Relaxed surfaces of SrPb2In2O8 (P21/m)

Miller indices refer to the conventional cell with roughly a = 9.9 Å, b = 3.3 Å, c = 11.6 Å, beta = 90.5°. A slab's termination, or an adsorbate's site, needn't be the most stable one. Unless it was free, the lattice is the bulk crystal's, which may come from another functional.

A (001) slab (4 In, 16 O, 4 Pb and 2 Sr atoms), relaxed in r2SCAN:
26
Lattice="3.3404 0 0 0 9.8296 0 0 0 27.2966" pbc="T T F"
O 2.505 3.059 8.133
O 0.835 0.076 8.183
Pb 2.505 0.788 9.183
Pb 0.835 3.911 9.225
O 2.505 4.867 10.238
O 0.835 2.066 10.282
O 2.505 9.675 11.107
Sr 2.505 2.363 12.237
O 0.835 6.927 12.208
In 0.835 9.028 12.338
In 2.505 5.656 12.375
O 0.835 4.173 12.679
O 0.835 1.053 13.476
O 2.505 8.658 13.82
O 2.505 5.538 14.618
In 0.835 4.055 14.922
In 2.505 0.683 14.958
O 2.505 2.784 15.089
Sr 0.835 7.348 15.06
O 0.835 0.036 16.19
O 2.505 7.645 17.015
O 0.835 4.845 17.058
Pb 2.505 5.8 18.072
Pb 0.835 8.923 18.114
O 2.505 9.636 19.113
O 0.835 6.652 19.163

A (100) slab (16 In, 64 O, 16 Pb and 8 Sr atoms), relaxed in r2SCAN with the first 58 atoms held:
104
Lattice="6.6809 0 0 0 11.6619 0 0 0 35.0583" pbc="T T F"
O 0.835 9.733 12.119
O 4.176 9.733 12.119
Sr 2.505 7.442 12.575
Sr 5.846 7.442 12.575
O 2.505 4.332 13.024
O 5.846 4.332 13.024
O 2.505 0.156 13.906
O 5.846 0.156 13.906
In 0.835 4.605 14.29
In 4.176 4.605 14.29
O 0.835 6.801 14.311
O 4.176 6.801 14.311
Pb 0.835 10.449 14.283
Pb 4.176 10.449 14.283
O 2.505 9.106 14.653
O 5.846 9.106 14.653
O 0.835 2.656 15.451
O 4.176 2.656 15.451
Pb 2.505 1.312 15.821
Pb 5.846 1.312 15.821
O 2.505 4.961 15.793
O 5.846 4.961 15.793
In 2.505 7.157 15.814
In 5.846 7.157 15.814
O 0.835 11.606 16.199
O 4.176 11.606 16.199
O 0.835 7.43 17.081
O 4.176 7.43 17.081
Sr 0.835 4.319 17.529
Sr 4.176 4.319 17.529
O 2.505 2.029 17.985
O 5.846 2.029 17.985
O 2.505 5.681 18.829
O 5.846 5.681 18.829
In 0.835 7.154 19.15
In 4.176 7.154 19.15
O 0.835 10.956 19.186
O 4.176 10.956 19.186
Pb 0.835 1.474 19.458
Pb 4.176 1.474 19.458
O 2.505 8.368 19.899
O 5.846 8.368 19.899
O 0.835 3.494 20.035
O 4.176 3.494 20.035
Pb 2.505 10.388 20.476
Pb 5.846 10.388 20.476
O 2.505 0.905 20.747
O 5.846 0.905 20.747
In 2.505 4.708 20.783
In 5.846 4.708 20.783
O 0.835 6.181 21.104
O 4.176 6.181 21.104
O 0.835 9.833 21.948
O 4.176 9.833 21.948
Sr 2.505 7.542 22.404
Sr 5.846 7.542 22.404
O 2.505 4.432 22.853
O 5.846 4.432 22.853
Sr 4.176 4.028 7.856
O 2.61 1.993 8.251
O 5.741 1.993 8.251
O 2.595 5.808 8.748
O 5.756 5.808 8.748
In 0.835 6.893 9.332
O 4.176 10.754 9.333
O 0.835 10.858 9.286
Pb 0.835 1.506 9.401
In 4.176 7.085 9.456
Pb 4.176 1.333 9.598
O 2.456 8.27 9.994
O 5.895 8.27 9.994
O 4.176 3.467 10.222
O 0.835 3.422 10.32
Pb 2.478 10.333 10.618
Pb 5.873 10.333 10.618
O 2.479 0.813 10.866
O 5.872 0.813 10.866
In 2.497 4.531 10.961
In 5.854 4.531 10.961
O 0.835 6.032 11.242
O 4.176 6.056 11.29
O 2.511 0.255 23.578
O 5.84 0.255 23.578
Pb 0.835 10.535 24.046
In 0.835 4.852 24.075
O 0.835 7.02 24.113
O 4.176 6.95 24.103
Pb 4.176 10.514 24.092
In 4.176 4.808 24.22
O 2.494 9.264 24.503
O 5.858 9.264 24.503
O 4.176 2.816 25.155
Pb 2.505 1.508 25.304
Pb 5.846 1.508 25.304
O 0.835 2.882 25.442
O 2.459 5.112 25.598
O 5.892 5.112 25.598
In 2.525 7.328 25.716
In 5.827 7.328 25.716
O 0.835 0.176 25.893
O 4.176 0.198 25.928
O 4.176 7.76 26.838
O 0.835 7.225 26.965
Sr 0.835 4.932 27.283

A (213) slab (20 In, 80 O, 20 Pb and 10 Sr atoms), relaxed in r2SCAN:
130
Lattice="11.8851 0 0 5.5352 14.3453 0 0 0 27.6637" pbc="T T F"
O 4.389 10.682 7.808
O 6.891 12.044 8.368
In 14.502 10.262 8.642
O 5.096 5.254 8.685
O 8.698 7.004 8.766
Pb 6.81 6.239 8.911
O 11.609 7.41 8.933
Sr 10.085 9.419 8.897
In 6.137 10.166 8.883
O 12.413 10.173 8.933
O 12.004 4.103 9.055
Sr 16.649 12.969 9.149
O 9.067 14.218 9.107
O 9.23 4.052 9.425
Pb 10.584 5.718 9.354
O 5.993 8.112 9.511
O 9.869 0.759 9.745
O 14.355 12.1 9.703
In 8.389 12.367 9.782
Pb 11.059 2.489 9.861
O 5.021 2.64 9.916
O 14.611 8.667 9.967
Pb 3.211 1.591 10.111
O 7.953 10.185 10.111
O 0.874 1.156 10.242
In 12.375 11.931 10.318
O 10.321 11.692 10.53
In 12.619 8.528 10.612
Pb 4.675 4.514 10.742
O 5.021 10.587 10.69
O 2.681 3.578 11.044
O 6.885 5.469 11
In 4.46 8.408 11.084
O 10.481 8.658 11.207
Sr 8.13 8.001 11.302
O 6.989 12.732 11.349
O 9.944 5.836 11.419
Pb 8.614 4.153 11.549
O 7.413 2.336 11.578
O 4.151 6.321 11.736
Pb 8.988 0.767 11.761
O 10.213 2.641 11.817
O 12.616 10.429 11.851
O 13.175 13.363 11.877
Sr 15.017 11.379 12.021
In 6.644 10.763 12.107
Pb 0.975 0.226 12.248
O 3.055 0.977 12.176
O 12.741 7.152 12.191
In 10.448 10.447 12.412
O 16.229 13.813 12.403
O 6.044 8.624 12.539
O 15.115 8.935 12.899
In 10.783 7.064 12.971
O 8.441 10.22 13.026
Pb 2.804 2.939 13.117
O 4.939 3.752 13.089
In 14.483 6.811 13.284
O 12.68 2.127 13.375
Sr 6.187 6.241 13.443
O 7.966 4.236 13.631
O 8.568 7.051 13.583
O 5.149 11.168 13.642
Pb 6.683 2.466 13.658
O 5.466 0.677 13.817
O 8.297 0.932 13.846
O 2.264 4.786 14.022
O 11.332 11.718 14.033
Pb 12.615 13.489 14.006
O 10.73 8.903 14.081
Sr 13.111 9.713 14.221
O 6.618 13.827 14.289
In 4.815 9.143 14.38
Pb 16.494 13.015 14.547
O 10.857 5.735 14.638
O 14.359 12.202 14.575
In 8.515 8.89 14.693
O 4.183 7.019 14.765
O 13.254 7.33 15.124
O 3.069 2.141 15.26
In 8.85 5.507 15.252
Pb 0.903 1.383 15.415
O 10.708 0.632 15.488
O 6.557 8.803 15.473
Sr 4.281 4.576 15.642
In 12.654 5.191 15.557
O 6.123 2.591 15.787
O 6.682 5.525 15.813
O 9.085 13.313 15.846
Pb 4.775 0.842 15.902
O 15.147 9.633 15.927
Pb 10.684 11.801 16.115
O 11.885 13.618 16.085
O 9.354 10.118 16.245
O 12.309 3.223 16.314
Sr 11.168 7.953 16.361
O 8.817 7.297 16.456
In 2.952 7.547 16.579
O 16.617 12.376 16.62
O 12.413 10.485 16.664
Pb 14.623 11.441 16.922
O 2.392 5.367 16.974
O 8.977 4.263 17.133
In 6.679 7.427 17.052
In 6.924 4.024 17.345
O 1.004 0.453 17.421
Pb 10.552 0.018 17.553
O 11.345 5.769 17.553
O 4.687 7.288 17.697
O 14.277 13.315 17.748
Pb 8.239 13.466 17.803
O 3.894 0.85 17.919
In 10.909 3.587 17.881
O 4.943 3.854 17.961
O 13.305 7.843 18.153
O 10.068 11.902 18.239
Pb 8.714 10.236 18.31
Sr 2.649 2.985 18.515
O 10.231 1.737 18.556
O 7.294 11.851 18.608
O 6.885 5.781 18.731
O 7.689 8.544 18.73
In 13.161 5.788 18.781
Sr 9.213 6.535 18.766
Pb 12.488 9.716 18.752
O 10.6 8.95 18.897
In 4.796 5.693 19.022
O 14.202 10.701 18.979
O 12.407 3.91 19.296
O 3.024 5.272 19.856

A (210) slab (16 In, 64 O, 16 Pb and 8 Sr atoms), relaxed in r2SCAN:
104
Lattice="11.6619 0 0 0.0999 11.8847 0 0 0 27.3833" pbc="T T F"
O 0.067 4.101 8.294
O 6.301 10.374 8.257
O 9.998 0.986 8.379
Sr 7.286 0.648 8.571
O 4.722 1.07 8.556
O 1.93 6.983 8.808
O 11.056 9.29 8.778
O 3.411 9.484 8.838
Pb 1.42 9.103 9.131
O 7.006 3.026 9.321
Pb 10.598 2.745 9.474
In 4.894 2.854 9.481
In 7.214 9.049 9.477
In 4.676 11.092 9.569
O 4.993 4.986 9.741
Pb 1.029 5.33 9.739
Pb 10.523 11.155 9.761
O 1.043 11.293 9.771
In 7.174 5.017 9.962
Sr 4.201 7.339 9.971
O 7.263 7.113 10.209
O 8.499 10.579 10.18
O 9.201 4.22 10.437
O 9.787 1.302 10.921
O 5.687 9.538 10.868
O 6.175 0.529 10.955
O 0.244 3.626 11.002
O 11.44 6.471 11.045
O 2.584 5.743 11.343
O 1.989 8.824 11.357
O 4.269 2.882 11.455
O 3.562 11.482 11.455
Sr 7.622 2.411 11.733
O 11.014 10.719 11.913
Pb 1.536 10.994 11.854
In 4.522 4.854 12.107
O 6.796 4.881 12.073
In 7.137 10.795 12.071
Pb 10.432 4.785 12.155
O 0.788 1.107 12.52
In 4.66 1.111 12.484
Pb 1.303 7.041 12.548
O 4.96 6.979 12.509
In 7.132 7.022 12.539
Pb 10.278 0.655 12.862
Sr 4.291 9.364 12.885
O 8.238 0.317 13.168
O 9.075 6.133 13.229
O 7.436 9 13.15
O 9.655 3.086 13.39
O 5.649 11.396 13.627
O 0.165 5.47 13.67
O 11.597 8.293 13.713
O 6.113 2.367 13.756
O 2.107 10.676 13.993
O 3.424 1.561 14.215
O 4.326 4.762 14.233
O 2.686 7.629 14.154
Pb 1.384 1.223 14.521
Sr 7.471 4.398 14.498
In 4.63 6.741 14.845
Pb 10.459 6.721 14.836
In 7.002 0.767 14.9
O 10.874 0.771 14.864
O 6.802 6.783 14.874
Pb 1.329 8.978 15.229
In 4.625 2.967 15.312
O 4.966 8.881 15.31
In 7.239 8.909 15.277
Pb 10.226 2.768 15.529
O 0.748 3.043 15.471
Sr 4.14 11.352 15.65
O 8.2 2.28 15.928
O 7.493 10.88 15.928
O 9.773 4.939 16.026
O 9.178 8.019 16.04
O 0.322 7.291 16.338
O 5.487 1.349 16.428
O 11.518 10.137 16.382
O 1.874 0.576 16.462
O 6.075 4.224 16.515
O 2.561 9.543 16.946
O 3.263 3.184 17.203
O 4.498 6.649 17.174
Sr 7.56 6.424 17.413
In 4.588 8.746 17.421
O 10.718 2.47 17.612
Pb 1.239 2.608 17.623
Pb 10.733 8.433 17.644
O 6.769 8.776 17.643
In 7.086 2.671 17.814
In 4.548 4.714 17.906
In 6.868 10.909 17.903
Pb 1.163 11.017 17.909
O 4.755 10.736 18.062
Pb 10.342 4.66 18.252
O 8.35 4.278 18.545
O 0.706 4.472 18.605
O 9.832 6.78 18.575
O 6.94 0.808 18.827
Sr 4.376 1.23 18.813
O 1.664 0.892 19.004
O 5.461 3.388 19.126
O 11.695 9.661 19.09

A (31-2) slab (20 In, 80 O, 20 Pb and 10 Sr atoms), relaxed in r2SCAN:
130
Lattice="13.44 0 0 5.0682 13.0905 0 0 0 26.8257" pbc="T T F"
O 2.539 2.561 7.7
O 4.991 9.118 7.885
O 5.938 2.32 8.24
Sr 11.465 5.807 8.342
In 7.65 3.322 8.705
O 9.578 4.155 8.655
O 12.259 8.116 8.652
O 15.119 8.513 8.696
Pb 14.366 3.182 8.777
In 13.381 9.888 8.849
O 14.081 11.792 8.765
O 12.321 3.299 8.941
Pb 6.631 9.628 8.967
O 9.443 7.012 9.195
Sr 11.856 13.029 9.172
O 4.14 0.22 9.308
Pb 4.068 2.328 9.287
O 14.581 5.248 9.261
O 8.585 1.633 9.435
O 8.577 10.067 9.396
Pb 3.501 8.793 9.519
O 11.404 10.668 9.495
In 10.388 8.809 9.575
In 10.528 2.381 9.694
O 4.383 4.45 9.906
O 6.271 11.567 9.875
O 2.168 2.806 10.482
O 7.459 4.322 10.536
In 9.315 5.447 10.594
Sr 13.695 7.333 10.583
O 5.433 8.866 10.591
Pb 8.277 12.004 10.725
In 14.884 11.986 10.718
O 11.551 5.988 10.841
O 16.661 10.568 10.755
O 10.96 0.696 10.859
Pb 2.501 4.928 10.938
O 13.818 9.928 10.973
O 2.926 7.327 11.189
O 5.474 2.175 11.387
O 10.224 3.593 11.453
O 10.812 8.918 11.612
O 13.012 12.648 11.617
Pb 5.675 4.32 11.696
In 11.9 10.735 11.725
Pb 5.15 10.783 11.691
Sr 8.111 1.988 11.85
O 10.152 12.055 11.801
In 12.26 4.329 11.951
O 2.78 0.557 12.131
O 14.201 5.256 12.093
O 6.092 6.436 12.085
O 7.167 10.948 12.441
O 9.16 6.15 12.622
O 3.813 4.929 12.652
In 11.064 7.258 12.769
Sr 15.246 9.45 12.835
In 11.479 0.792 12.938
Pb 4.777 0.752 12.984
O 12.529 2.612 13.049
Pb 4.21 7.082 12.997
O 15.466 11.927 13.012
O 4.843 12.479 12.966
O 13.244 7.896 13.096
O 4.506 9.362 13.352
O 7.118 4.038 13.474
O 11.82 5.504 13.729
O 9.597 1.474 13.814
Pb 7.413 6.319 13.829
O 12.534 10.789 13.777
Pb 6.847 12.649 13.842
O 6.781 0.922 13.86
In 13.585 12.608 13.888
Sr 9.817 3.95 13.991
In 13.999 6.143 14.057
O 15.903 7.251 14.203
O 7.81 8.471 14.173
O 4.456 2.453 14.385
O 5.531 6.965 14.741
O 10.862 8.144 14.732
O 8.843 12.844 14.694
In 12.803 9.071 14.875
O 1.472 1.346 15.025
Sr 16.953 11.413 14.976
Pb 6.473 2.617 15.135
In 13.163 2.666 15.1
Pb 5.948 9.081 15.13
O 12.052 0.752 15.209
O 14.251 4.483 15.213
O 14.839 9.808 15.373
O 6.15 11.226 15.438
O 8.697 6.073 15.637
O 11.246 3.472 15.853
Pb 9.123 8.473 15.888
O 13.513 7.412 15.985
O 14.103 12.704 15.967
Pb 3.347 1.397 16.101
In 10.179 1.414 16.108
O 8.402 2.832 16.071
O 6.19 4.535 16.235
Sr 11.368 6.067 16.243
In 15.748 7.953 16.232
O 4.164 9.078 16.29
O 9.455 10.595 16.344
O 7.241 8.95 16.919
O 5.353 1.834 16.951
In 14.536 11.019 17.132
O 13.659 2.732 17.33
Pb 8.122 4.608 17.307
In 14.676 4.592 17.251
O 3.046 3.334 17.429
O 16.478 11.768 17.391
O 2.415 0.09 17.518
Pb 7.555 11.072 17.538
O 15.62 6.389 17.63
O 10.483 8.152 17.564
Sr 13.208 0.371 17.654
Pb 4.992 3.773 17.859
O 12.742 10.101 17.885
In 11.682 3.513 17.977
Pb 10.697 10.219 18.048
O 10.983 1.608 18.061
O 9.944 4.888 18.129
In 3.973 10.078 18.12
O 12.805 5.284 18.173
O 15.485 9.245 18.171
Sr 13.598 7.594 18.483
O 5.685 11.08 18.586
O 6.632 4.283 18.941
O 9.084 10.839 19.126

A (31-1) slab (20 In, 80 O, 20 Pb and 10 Sr atoms), relaxed in r2SCAN with the first 54 atoms held:
130
Lattice="12.1309 0 0 2.8556 13.7439 0 0 0 28.3793" pbc="T T F"
Pb 12.88 5.679 11.775
O 12.806 7.961 12.004
In 9.311 4.231 12.191
Pb 5.171 13.352 12.223
O 5.792 5.568 12.293
O 10.938 5.655 12.576
Pb 14.415 11.615 12.647
In 7.42 6.992 12.679
O 3.924 3.262 12.866
Pb 3.85 5.544 13.094
O 9.295 8.06 13.313
Sr 11.064 9.85 13.284
O 10.907 12.337 13.346
O 4.067 0.207 13.365
In 8.854 0.722 13.373
O 1.46 1.263 13.377
O 3.764 7.698 13.453
O 9.576 2.698 13.583
O 8.074 10.77 13.584
O 1.755 5.769 13.713
O 6.743 1.13 13.82
O 4.059 12.204 13.79
In 8.796 12.745 13.793
O 13.583 13.261 13.801
Sr 6.586 3.617 13.882
O 8.355 5.407 13.853
Pb 1.669 7.923 14.072
O 13.726 10.206 14.3
Pb 3.235 1.852 14.519
In 10.23 6.475 14.487
O 6.712 7.812 14.59
Pb 0.348 0.116 14.944
O 11.858 7.899 14.873
In 8.339 9.236 14.976
O 4.844 5.506 15.162
Pb 4.77 7.789 15.391
O 8.972 0.838 15.642
O 10.215 10.305 15.61
Sr 11.984 12.095 15.581
O 4.987 2.451 15.662
In 9.773 2.967 15.67
O 2.38 3.508 15.673
O 4.684 9.942 15.75
O 10.496 4.942 15.879
O 8.994 13.014 15.88
O 2.675 8.014 16.01
O 2.124 0.705 16.086
In 6.861 1.246 16.089
O 11.647 1.761 16.098
O 7.662 3.375 16.117
O 9.275 7.652 16.15
Sr 7.506 5.862 16.178
Pb 2.589 10.168 16.369
O 14.646 12.45 16.597
O 4.056 1.224 7.66
In 5.54 2.464 8.341
O 5.209 12.727 8.455
Pb 2.136 1.072 8.588
O 7.311 3.558 8.583
Sr 9.004 5.44 8.584
O 12.158 1.44 8.665
O 2.792 10.326 8.74
O 9.288 7.899 8.77
O 2.047 3.256 8.913
O 6.635 6.353 8.863
Sr 7.921 12.712 8.893
In 9.99 9.867 9.002
O 10.305 11.86 8.956
O 7.703 10.243 9.195
O 6.519 0.952 9.339
In 7.249 8.215 9.339
O 11.915 8.811 9.272
Pb 12 3.309 9.619
O 11.818 5.433 9.805
Pb 4.195 11.377 9.8
In 8.245 2.013 9.948
O 9.901 3.332 10.079
O 4.872 3.475 10.057
Pb 13.519 9.545 10.247
In 6.483 4.872 10.36
O 3.041 1.1 10.657
Pb 2.924 3.323 10.869
O 8.435 5.829 10.987
Sr 10.362 7.521 10.987
In 10.74 12.233 11.019
O 5.905 11.646 11.083
O 3.35 12.878 11.096
O 2.847 5.492 11.152
O 9.925 10.042 11.151
O 8.645 0.455 11.268
O 7.033 8.557 11.375
O 12.656 11.137 11.449
O 7.404 3.229 11.528
O 0.86 3.459 11.53
O 3.093 9.995 11.461
In 7.812 10.532 11.502
O 8.618 12.611 11.474
Sr 5.577 1.331 11.606
Pb 4.145 4.104 16.773
In 11.135 8.58 16.832
O 12.759 10.005 17.126
O 7.695 10.062 17.134
In 9.353 11.439 17.235
Pb 1.206 2.254 17.36
O 5.681 7.847 17.365
Pb 5.644 10.104 17.683
O 3.367 5.925 17.76
O 11.082 12.502 17.841
O 9.912 3.117 17.94
O 5.824 4.689 18.025
In 10.605 5.148 17.951
Sr 9.758 0.704 18.192
O 7.31 1.561 18.195
In 7.766 3.531 18.256
O 11.106 7.104 18.338
O 3.503 10.194 18.322
O 2.933 3.107 18.411
O 12.505 4.177 18.515
O 8.509 5.484 18.452
O 10.322 9.906 18.581
O 5.51 12.034 18.559
Pb 3.431 12.468 18.627
O 0.363 0.824 18.755
Sr 8.68 7.916 18.848
In 12.088 11.015 18.842
Pb 5.072 6.474 19.08
Pb 2.124 4.96 19.228
O 13.606 12.256 19.477
O 6.426 7.623 19.993
O 3.475 5.767 20.504

A (11-2) slab (16 In, 64 O, 16 Pb and 8 Sr atoms), relaxed in r2SCAN:
104
Lattice="10.3817 0 0 -2.2619 13.2483 0 0 0 26.3474" pbc="T T F"
O 8.264 2.12 7.578
O 2.754 1.72 7.892
O 0.441 4.127 8.092
O 8.348 5.658 8.107
O 3.105 9.32 8.168
Sr 0.213 6.636 8.346
O 2.487 12.177 8.337
O 5.113 6.626 8.359
In 6.999 7.195 8.791
O 8.856 8.342 8.757
Pb 8.558 0.615 8.895
Pb 2.325 3.497 8.872
Pb 8.85 3.814 8.865
In 1.488 10.22 9.049
Pb 4.319 0.779 9.055
In 3.514 7.514 9.233
O 6.272 9.243 9.364
In 8.145 10.202 9.434
Sr 4.491 10.887 9.428
O 2.369 5.574 9.58
O 6.88 12.035 9.598
O -0.324 11.014 9.686
O 4.352 2.79 9.872
O 6.66 0.603 10.028
O 1.386 8.21 9.979
O 9.269 2.077 10.238
O 7.254 3.951 10.42
O -0.533 5.507 10.806
O 1.651 3.087 10.869
O 2.318 10.866 10.936
O 7.29 7.09 10.962
O 3.584 0.373 11.053
O 4.079 8.215 11.123
Sr -0.703 8.106 11.252
In 6.041 8.772 11.536
Pb 7.468 2.11 11.552
Pb 1.466 5.12 11.649
O 7.925 9.958 11.585
In 0.35 11.721 11.662
Pb 3.522 2.414 11.86
Pb 7.952 5.363 11.943
In 2.34 8.957 12.006
O 5.23 10.813 11.999
In 7.058 11.912 12.134
Sr 3.439 12.565 12.304
O -1.392 12.562 12.479
O 8.097 0.389 12.638
O 1.325 7.087 12.58
O 3.306 4.428 12.697
O 0.391 9.823 12.727
O 5.555 2.096 12.78
O 8.134 3.522 13.067
O 6.181 5.484 13.28
O 8.76 6.91 13.568
O 1.28 12.431 13.62
O 0.627 4.578 13.65
O 6.217 8.617 13.709
O 2.607 1.919 13.767
O 3.063 9.692 13.869
Sr 8.614 9.69 14.043
In 4.994 10.342 14.214
In 1.593 0.049 14.341
O 6.823 11.442 14.349
Pb 6.363 3.643 14.404
Pb 0.411 6.592 14.487
Pb 2.466 3.886 14.698
In 1.321 10.533 14.685
In 8.273 0.234 14.811
Pb 6.847 6.896 14.795
O 4.128 12.296 14.763
Sr 4.636 0.9 15.095
O 10.235 0.791 15.224
O 0.349 8.633 15.295
O 7.025 1.916 15.386
O -0.647 11.388 15.412
O 4.466 3.499 15.541
O 2.282 5.919 15.478
O 7.061 5.056 15.927
O 5.045 6.929 16.11
O 7.655 8.403 16.32
O 2.547 0.796 16.368
O -0.419 6.216 16.476
O 5.173 10.219 16.75
O 1.995 11.24 16.661
O 1.563 3.432 16.768
Sr 7.562 11.367 16.919
In 3.908 12.053 16.913
O 5.781 13.012 16.983
In 0.419 1.492 17.114
Pb -0.386 8.227 17.293
In 0.183 12.035 17.298
Pb 5.465 5.192 17.482
Pb 1.608 5.509 17.476
Pb 5.757 8.391 17.452
O 5.458 0.664 17.59
In 7.315 1.811 17.556
Sr 3.72 2.37 18.001
O 9.202 2.38 17.989
O -0.816 10.078 18.01
O 5.966 3.348 18.24
O -1.434 12.935 18.179
O 3.492 4.879 18.255
O 1.179 7.286 18.455
O 6.051 6.886 18.769

A (100) slab (16 In, 64 O, 16 Pb and 8 Sr atoms), relaxed in r2SCAN with the first 52 atoms held:
104
Lattice="6.6809 0 0 0 11.6619 0 0 0 34.2138" pbc="T T F"
O 2.505 0.156 12.605
O 5.846 0.156 12.605
In 0.835 4.605 12.99
In 4.176 4.605 12.99
O 0.835 6.801 13.011
O 4.176 6.801 13.011
Pb 0.835 10.449 12.983
Pb 4.176 10.449 12.983
O 2.505 9.106 13.353
O 5.846 9.106 13.353
O 0.835 2.656 14.151
O 4.176 2.656 14.151
Pb 2.505 1.312 14.521
Pb 5.846 1.312 14.521
O 2.505 4.961 14.493
O 5.846 4.961 14.493
In 2.505 7.157 14.514
In 5.846 7.157 14.514
O 0.835 11.606 14.898
O 4.176 11.606 14.898
O 0.835 7.43 15.78
O 4.176 7.43 15.78
Sr 0.835 4.319 16.229
Sr 4.176 4.319 16.229
O 2.505 2.029 16.685
O 5.846 2.029 16.685
O 2.505 5.681 17.529
O 5.846 5.681 17.529
In 0.835 7.154 17.85
In 4.176 7.154 17.85
O 0.835 10.956 17.886
O 4.176 10.956 17.886
Pb 0.835 1.474 18.157
Pb 4.176 1.474 18.157
O 2.505 8.368 18.599
O 5.846 8.368 18.599
O 0.835 3.494 18.734
O 4.176 3.494 18.734
Pb 2.505 10.388 19.175
Pb 5.846 10.388 19.175
O 2.505 0.905 19.447
O 5.846 0.905 19.447
In 2.505 4.708 19.483
In 5.846 4.708 19.483
O 0.835 6.181 19.804
O 4.176 6.181 19.804
O 0.835 9.833 20.648
O 4.176 9.833 20.648
Sr 2.505 7.542 21.104
Sr 5.846 7.542 21.104
O 2.505 4.432 21.552
O 5.846 4.432 21.552
O 2.491 5.742 7.668
O 5.86 5.742 7.668
Pb 0.835 1.583 8.042
O 0.835 10.724 8.035
In 0.835 6.947 8.102
In 4.176 6.893 8.085
O 4.176 11.183 8.305
O 2.546 8.263 8.637
O 5.805 8.263 8.637
O 4.176 3.348 9.046
O 0.835 3.421 9.164
Pb 2.468 10.262 9.294
Pb 5.883 10.262 9.294
Pb 4.176 1.397 9.618
In 2.474 4.63 9.635
In 5.877 4.63 9.635
O 2.232 0.792 9.768
O 6.119 0.792 9.768
O 4.176 6.04 10.032
O 0.835 6.137 10.058
O 0.835 9.665 10.831
O 4.176 9.756 10.807
Sr 2.511 7.471 11.291
Sr 5.841 7.471 11.291
O 2.515 4.294 11.73
O 5.837 4.294 11.73
O 2.505 0.19 22.506
O 5.846 0.19 22.506
In 0.835 4.589 22.804
In 4.176 4.589 22.804
O 0.835 6.81 22.832
O 4.176 6.81 22.832
Pb 0.835 10.538 22.901
Pb 4.176 10.538 22.901
O 2.505 9.126 23.264
O 5.846 9.126 23.264
O 0.835 2.671 23.792
O 4.176 2.671 23.792
O 2.505 4.947 24.311
O 5.846 4.947 24.311
In 2.505 7.142 24.353
In 5.846 7.142 24.353
Pb 2.505 1.428 24.488
Pb 5.846 1.428 24.488
O 0.835 0.012 24.804
O 4.176 0.012 24.804
O 0.835 6.95 25.636
O 4.176 6.95 25.636
Sr 0.835 4.273 26.011
Sr 4.176 4.273 26.011
O 2.505 2.586 26.245
O 5.846 2.586 26.245

A (101) slab (8 In, 32 O, 8 Pb and 4 Sr atoms), relaxed in r2SCAN with the first 26 atoms held:
52
Lattice="3.3404 0 0 0 15.3281 0 0 0 31.5974" pbc="T T F"
Pb 2.505 13.6 12.378
Pb 0.835 10.676 12.817
O 0.835 5.395 13.31
Sr 2.505 7.274 13.435
O 0.835 12.792 13.546
O 2.505 0.21 13.579
In 2.505 4.06 14.008
O 2.505 9.883 13.962
O 0.835 2.648 14.213
Pb 0.835 0.728 15.065
O 0.835 7.895 15.178
O 2.505 5.175 15.773
In 2.505 9.132 16.104
O 0.835 14.21 16.255
O 2.505 1.118 16.419
In 0.835 6.196 16.57
O 0.835 10.153 16.9
O 2.505 7.433 17.496
Pb 2.505 14.601 17.608
O 2.505 12.68 18.461
O 0.835 5.445 18.711
In 0.835 11.268 18.665
O 2.505 2.536 19.128
O 0.835 15.119 19.095
Sr 0.835 8.054 19.239
O 2.505 9.933 19.363
O 0.835 1.649 7.787
O 2.505 14.061 8.544
In 2.505 2.668 8.633
O 0.835 8.503 8.939
In 0.835 15.152 8.991
O 0.835 3.813 9.379
O 2.505 1.052 10.065
Pb 2.505 8.287 10.158
O 2.505 6.316 10.929
In 0.835 4.898 11.166
O 0.835 14.416 11.292
O 2.505 11.448 11.63
O 0.835 8.715 11.749
Sr 0.835 1.653 11.76
O 2.505 3.565 11.879
Pb 2.505 4.668 19.827
Pb 0.835 1.757 20.341
Sr 2.505 13.796 20.749
O 2.505 6.693 20.929
O 0.835 3.89 21.074
O 0.835 11.895 21.063
O 2.505 0.784 21.371
In 2.505 10.392 21.436
O 0.835 9.19 21.931
Pb 0.835 7.019 22.549
O 2.505 6.925 23.794

A (102) slab (12 In, 48 O, 12 Pb and 6 Sr atoms), relaxed in r2SCAN:
78
Lattice="3.3404 0 0 0 22.9597 0 0 0 30.6185" pbc="T T F"
O 0.835 5.93 8.102
O 0.835 11.629 8.06
Sr 2.505 20.009 8.111
O 0.835 18.301 8.352
O 0.835 21.584 9.053
Pb 2.505 6.078 9.338
Pb 2.505 11.352 9.295
In 2.505 17.314 9.521
O 2.505 8.92 9.641
In 2.505 0.072 9.76
O 0.835 1.312 9.849
O 0.835 16.176 10.067
O 2.505 13.478 10.211
O 2.505 4.21 10.471
O 2.505 19.223 10.549
O 0.835 6.69 10.821
O 0.835 11.054 10.775
Pb 0.835 8.93 11.087
In 0.835 3.018 11.174
Pb 0.835 14.359 11.235
In 0.835 20.371 11.185
O 2.505 21.843 11.512
O 2.505 1.85 12.267
O 2.505 15.299 12.417
O 2.505 8.694 12.455
Sr 2.505 5.957 12.73
Sr 0.835 0.13 13.017
O 0.835 4.06 13.061
O 0.835 13.164 13.164
O 0.835 20.422 13.365
In 2.505 3.078 14.15
O 0.835 7.112 14.148
Pb 2.505 14.061 14.176
O 2.505 17.86 14.543
In 2.505 8.573 14.645
O 0.835 1.817 14.845
Pb 2.505 20.113 14.774
O 0.835 9.764 15.208
O 2.505 22.293 15.162
O 2.505 4.728 15.411
O 0.835 15.159 15.456
O 2.505 12.676 15.773
Pb 0.835 17.339 15.844
In 0.835 5.919 15.973
O 0.835 19.592 16.075
Pb 0.835 0.431 16.442
O 2.505 7.381 16.471
In 0.835 11.414 16.469
O 2.505 17.03 17.253
O 2.505 1.328 17.454
O 2.505 10.432 17.557
Sr 2.505 14.362 17.602
Sr 0.835 8.535 17.889
O 0.835 5.799 18.163
O 0.835 22.153 18.202
O 0.835 12.642 18.351
O 0.835 15.608 19.107
Pb 2.505 0.133 19.384
In 2.505 11.475 19.444
In 2.505 17.081 19.434
Pb 2.505 5.563 19.532
O 2.505 3.438 19.843
O 2.505 7.803 19.797
O 0.835 10.282 20.148
O 0.835 18.229 20.069
O 0.835 1.015 20.407
O 2.505 21.276 20.552
O 2.505 13.18 20.769
In 0.835 14.421 20.859
O 0.835 5.572 20.977
In 0.835 20.138 21.098
Pb 0.835 3.141 21.323
Pb 0.835 8.414 21.28
O 2.505 15.868 21.565
O 2.505 19.151 22.267
O 2.505 8.563 22.517
Sr 0.835 17.443 22.508
O 2.505 2.863 22.558
